Relaxed surfaces of N6Zr6O (P3m1)

Miller indices refer to the conventional cell with roughly a = 3.3 Å, c = 16.8 Å. A slab's termination, or an adsorbate's site, needn't be the most stable one. Unless it was free, the lattice is the bulk crystal's, which may come from another functional.

A (0001) slab (6 N, 1 O and 6 Zr atoms), relaxed in r2SCAN with the first 5 atoms held:
13
Lattice="3.2917 0 0 -1.6459 2.8507 0 0 0 30.044" pbc="T T F"
N 0 1.9 12.308
Zr 1.646 0.95 13.71
N 0 1.9 15.134
Zr 0 0 16.429
N 1.646 0.95 17.631
N 0 0 7.474
Zr 0 1.9 8.191
N 1.646 0.95 9.873
Zr 0 0 11.061
Zr 0 1.9 19.063
N 1.646 0.95 20.504
Zr 0 0 21.744
O 0 1.9 22.686

A (01-11) slab (24 N, 4 O and 24 Zr atoms), relaxed in r2SCAN with the first 21 atoms held:
52
Lattice="3.2917 0 0 -1.6459 16.9995 0 0 0 28.0708" pbc="T T F"
Zr 0 15.042 11.722
Zr 0 1.374 12.119
Zr 1.646 6.918 12.14
O 1.646 15.946 12.532
Zr 0 9.758 12.62
N 1.646 3.097 12.79
Zr 1.646 12.484 13.121
Zr 0 4.513 13.513
N 1.646 8.641 13.774
N 0 14.067 13.815
N 0 0.956 14.118
N 1.646 5.855 14.248
N 0 11.262 14.292
Zr 1.646 15.52 14.532
Zr 1.646 1.852 14.929
Zr 0 7.396 14.95
O 0 16.424 15.342
Zr 1.646 10.236 15.431
N 0 3.575 15.6
Zr 0 12.962 15.931
Zr 1.646 4.991 16.323
Zr 1.646 11.646 7.828
N 0 13.226 8.174
N 1.646 16.839 8.23
N 0 10.4 8.731
Zr 1.646 14.709 8.734
Zr 1.646 0.651 9.189
O 0 15.51 9.71
Zr 1.646 9.395 9.929
N 0 2.66 10.079
Zr 0 12.113 10.361
Zr 1.646 3.868 10.799
N 0 8.226 11.031
N 1.646 13.639 10.981
N 1.646 0.484 11.251
N 0 5.347 11.49
N 1.646 10.824 11.482
N 1.646 14.488 16.432
N 0 9.119 16.555
N 0 6.364 17.034
N 1.646 1.37 17.089
N 1.646 11.706 17.069
Zr 0 16.141 17.422
Zr 0 2.607 17.618
Zr 1.646 7.87 17.675
Zr 0 10.584 18.116
N 1.646 4.018 18.406
O 1.646 16.35 18.523
Zr 0 5.478 18.995
N 1.646 9.581 19.296
N 1.646 6.815 19.797
Zr 0 8.299 20.217

A (01-12) slab (24 N, 4 O and 24 Zr atoms), relaxed in r2SCAN with the first 23 atoms held:
52
Lattice="3.2917 0 0 0 17.702 0 0 0 27.0507" pbc="T T F"
N 0 2.821 11.362
N 0 8.451 11.454
N 1.646 11.121 11.55
O 1.646 16.384 11.767
Zr 1.646 4.334 11.851
N 0 5.776 12.364
Zr 1.646 7.409 12.813
Zr 0 10.289 12.836
Zr 1.646 13.06 12.898
N 1.646 0.918 13.014
N 0 14.733 13.332
Zr 0 1.931 13.672
Zr 1.646 16.281 13.809
N 1.646 3.739 14.061
N 1.646 9.37 14.153
N 0 12.039 14.249
O 0 17.303 14.465
Zr 0 5.252 14.55
N 1.646 6.694 15.063
Zr 0 8.327 15.511
Zr 1.646 11.207 15.535
Zr 0 13.978 15.596
N 0 1.836 15.712
N 1.646 16.552 7.322
Zr 1.646 11.383 7.785
N 0 12.981 7.848
Zr 0 17.492 8.138
Zr 1.646 14.509 8.167
N 1.646 1.88 8.801
N 0 10.313 8.876
O 0 15.46 8.991
Zr 0 3.246 9.304
N 1.646 4.85 9.683
Zr 1.646 9.399 10.143
Zr 0 12.224 10.237
N 0 17.582 10.221
Zr 0 6.42 10.253
N 1.646 13.854 10.588
Zr 1.646 0.88 10.919
Zr 0 15.384 11.051
N 1.646 15.606 15.893
Zr 1.646 3.071 16.183
Zr 0 17.353 16.522
N 0 4.608 16.757
N 0 10.213 16.824
N 1.646 12.88 16.902
Zr 1.646 6.171 17.145
O 1.646 0.227 17.512
N 0 7.574 17.801
Zr 1.646 9.134 18.058
Zr 0 11.831 18.212
N 1.646 10.916 19.134

A (01-13) slab (30 N, 5 O and 30 Zr atoms), relaxed in r2SCAN with the first 21 atoms held:
65
Lattice="3.2917 0 0 -1.6459 18.8147 0 0 0 27.1557" pbc="T T F"
Zr 0 10.545 11.432
Zr 1.646 16.614 11.535
N 0 6.01 11.612
Zr 1.646 7.691 11.822
O 0 17.719 12.038
N 0 12.479 12.578
N 1.646 9.823 12.867
N 1.646 1.295 12.951
Zr 0 2.393 13.458
N 1.646 4.238 13.583
Zr 0 14.591 13.634
N 1.646 16.309 13.824
Zr 0 5.805 13.85
Zr 1.646 11.84 13.971
Zr 0 17.91 14.074
N 1.646 7.306 14.151
Zr 0 8.986 14.361
O 0 0.2 14.577
N 1.646 13.775 15.118
N 0 11.119 15.406
N 0 2.591 15.491
N 0 17.203 7.651
N 0 10.301 7.851
N 1.646 7.295 8.285
Zr 1.646 18.27 8.315
N 1.646 1.562 8.642
Zr 1.646 9.319 8.708
Zr 0 12.123 8.725
N 1.646 13.755 8.65
Zr 0 15.343 8.778
Zr 0 2.998 8.955
N 1.646 4.55 9.159
Zr 0 6.475 9.219
O 1.646 16.368 9.46
N 1.646 11.277 10.082
N 0 8.562 10.406
N 1.646 18.647 10.358
Zr 1.646 0.935 10.895
N 0 2.863 11.04
Zr 1.646 13.372 11.154
Zr 1.646 4.507 11.324
N 0 15.03 11.266
Zr 1.646 15.87 16.139
Zr 1.646 3.62 16.172
N 0 5.447 16.306
Zr 1.646 7.11 16.355
N 0 17.659 16.372
Zr 0 13.138 16.525
Zr 0 0.51 16.625
N 0 8.612 16.654
Zr 1.646 10.294 16.823
O 1.646 1.647 17.25
N 0 15.1 17.601
N 1.646 12.38 17.871
N 1.646 3.915 18.395
Zr 0 5.285 18.449
Zr 0 17.282 18.538
N 1.646 6.848 18.673
Zr 0 8.468 18.793
N 1.646 18.761 18.752
Zr 1.646 14.422 18.939
N 1.646 9.924 19.223
Zr 0 11.47 19.191
Zr 1.646 1.903 19.33
O 0 2.31 20.348

A (01-13) slab (30 N, 5 O and 30 Zr atoms), relaxed in r2SCAN with the first 21 atoms held:
65
Lattice="3.2917 0 0 -1.6459 18.8147 0 0 0 27.9845" pbc="T T F"
Zr 1.646 7.691 11.822
O 0 17.719 12.038
N 0 12.479 12.578
N 1.646 9.823 12.867
N 1.646 1.295 12.951
Zr 0 2.393 13.458
N 1.646 4.238 13.583
Zr 0 14.591 13.634
N 1.646 16.309 13.824
Zr 0 5.805 13.85
Zr 1.646 11.84 13.971
Zr 0 17.91 14.074
N 1.646 7.306 14.151
Zr 0 8.986 14.361
O 0 0.2 14.577
N 1.646 13.775 15.118
N 0 11.119 15.406
N 0 2.591 15.491
Zr 1.646 3.689 15.997
N 0 5.534 16.123
Zr 1.646 15.887 16.174
N 0 17.192 7.623
N 0 10.2 7.849
Zr 1.646 18.238 8.283
N 1.646 13.711 8.631
N 1.646 1.635 8.65
Zr 0 12.062 8.714
Zr 1.646 9.334 8.809
Zr 0 15.282 8.768
Zr 0 3.049 8.949
N 1.646 4.704 9.118
Zr 0 6.366 9.442
O 1.646 16.346 9.413
N 1.646 11.221 10.05
N 1.646 18.639 10.327
N 0 8.516 10.386
Zr 1.646 0.937 10.877
N 0 2.876 11.033
Zr 1.646 13.342 11.141
N 0 15.021 11.212
Zr 1.646 4.505 11.333
Zr 0 10.508 11.441
Zr 1.646 16.605 11.466
N 0 6.001 11.642
Zr 1.646 7.165 16.33
N 0 17.652 16.371
Zr 0 13.215 16.505
Zr 0 0.498 16.63
N 0 8.652 16.655
Zr 1.646 10.301 16.812
O 1.646 1.652 17.211
N 0 15.106 17.638
N 1.646 12.402 17.884
N 1.646 3.96 18.27
Zr 0 5.289 18.332
Zr 0 17.278 18.525
N 1.646 6.866 18.634
N 1.646 18.746 18.743
Zr 0 8.471 18.782
N 1.646 9.933 19.215
Zr 0 11.546 19.239
Zr 1.646 14.289 19.172
Zr 1.646 1.961 19.253
N 0 13.383 20.124
O 0 2.397 20.256

A (10-10) slab (24 N, 4 O and 24 Zr atoms), relaxed in r2SCAN with the first 26 atoms held:
52
Lattice="3.2917 0 0 0 16.7587 0 0 0 27.3532" pbc="T T F"
N 1.646 2.333 11.301
Zr 1.646 6.209 11.301
N 1.646 10.131 11.301
N 1.646 12.976 11.301
N 0 0 12.251
Zr 0 3.608 12.251
Zr 0 8.929 12.251
Zr 0 14.288 12.251
Zr 1.646 0.747 13.201
N 1.646 4.808 13.201
N 1.646 7.634 13.201
Zr 1.646 11.532 13.201
O 1.646 15.044 13.201
N 0 2.333 14.152
Zr 0 6.209 14.152
N 0 10.131 14.152
N 0 12.976 14.152
N 1.646 0 15.102
Zr 1.646 3.608 15.102
Zr 1.646 8.929 15.102
Zr 1.646 14.288 15.102
Zr 0 0.747 16.052
N 0 4.808 16.052
N 0 7.634 16.052
Zr 0 11.532 16.052
O 0 15.044 16.052
Zr 1.646 11.548 7.833
N 0 12.995 8.417
N 0 10.163 8.502
N 0 2.349 8.849
N 1.646 16.453 9.053
Zr 1.646 14.425 9.242
Zr 1.646 3.343 9.492
Zr 1.646 8.99 9.534
Zr 0 0.529 10.015
N 0 7.686 10.422
Zr 0 11.595 10.416
O 0 14.978 10.351
N 0 4.845 10.512
Zr 1.646 6.212 16.938
N 1.646 12.964 16.85
N 1.646 10.104 16.957
N 1.646 2.224 17.062
Zr 0 8.827 17.822
Zr 0 3.653 17.992
Zr 0 14.359 18.022
N 0 16.667 18.1
Zr 1.646 0.886 18.791
N 1.646 4.892 18.846
N 1.646 7.69 18.819
O 1.646 14.546 19.153
Zr 0 6.284 19.535
